Relaxed crystal structures

Ti3W13 (Amm2), relaxed in r2SCAN:
{"group": "Amm2", "cell": {"a": 6.326, "b": 8.953, "c": 8.945}, "sites": [["Ti", "2a", 0, 0, 0], ["Ti", "4c", 0.2519, 0, 0.2536], ["W", "2a", 0, 0, 0.5029], ["W", "2b", 0.5, 0, 0.0011], ["W", "2b", 0.5, 0, 0.5053], ["W", "4c", 0.251, 0, 0.7511], ["W", "4d", 0, 0.2481, 0.7529], ["W", "4e", 0.5, 0.2492, 0.7528], ["W", "8f", 0.2504, 0.2504, 0.002]]}

TiW2Re (Immm), relaxed in r2SCAN:
{"group": "Immm", "cell": {"a": 3.133, "b": 4.396, "c": 9.001}, "sites": [["Ti", "2a", 0, 0, 0], ["W", "4j", 0.5, 0, 0.2552], ["Re", "2c", 0.5, 0.5, 0]]}

TiW2Re (F-43m), relaxed in r2SCAN:
{"group": "F-43m", "cell": {"a": 6.272}, "sites": [["Ti", "4a", 0, 0, 0], ["W", "4b", 0.5, 0.5, 0.5], ["Re", "4c", 0.25, 0.25, 0.25], ["W", "4d", 0.75, 0.75, 0.75]]}

TiW3P4 (Pm), relaxed in r2SCAN:
{"group": "Pm", "cell": {"a": 5.758, "b": 3.292, "c": 6.234, "beta": 90.29}, "sites": [["Ti", "1a", 0, 0, 0], ["W", "1a", 0.4951, 0, 0.1197], ["W", "1b", 0.4817, 0.5, 0.4973], ["W", "1b", 0.9788, 0.5, 0.6206], ["P", "1a", 0.1857, 0, 0.3838], ["P", "1a", 0.6843, 0, 0.7412], ["P", "1b", 0.3017, 0.5, 0.8722], ["P", "1b", 0.7936, 0.5, 0.2373]]}

TiW3P4 (P-6m2), relaxed in r2SCAN:
{"group": "P-6m2", "cell": {"a": 6.499, "c": 3.191}, "sites": [["Ti", "1a", 0, 0, 0], ["W", "3j", 0.4995, 0.5005, 0], ["P", "3k", 0.1662, 0.8338, 0.5], ["P", "1f", "2/3", "1/3", 0.5]]}

TiW3P4 (Pm), relaxed in PBEsol:
{"group": "Pm", "cell": {"a": 5.683, "b": 3.227, "c": 6.271, "beta": 90.28}, "sites": [["Ti", "1a", 0, 0, 0], ["W", "1a", 0.4976, 0, 0.1195], ["W", "1b", 0.482, 0.5, 0.4971], ["W", "1b", 0.9802, 0.5, 0.6206], ["P", "1a", 0.1782, 0, 0.3775], ["P", "1a", 0.6791, 0, 0.7455], ["P", "1b", 0.3064, 0.5, 0.8692], ["P", "1b", 0.8032, 0.5, 0.242]]}

Ti3W13 (R-3m), relaxed in r2SCAN:
{"group": "R-3m", "cell": {"a": 4.468, "c": 43.84}, "sites": [["Ti", "3a", 0, 0, 0], ["Ti", "6c", 0, 0, 0.4377], ["W", "3b", 0, 0, 0.5], ["W", "6c", 0, 0, 0.0636], ["W", "6c", 0, 0, 0.1252], ["W", "6c", 0, 0, 0.1879], ["W", "6c", 0, 0, 0.2503], ["W", "6c", 0, 0, 0.3121], ["W", "6c", 0, 0, 0.3739]]}
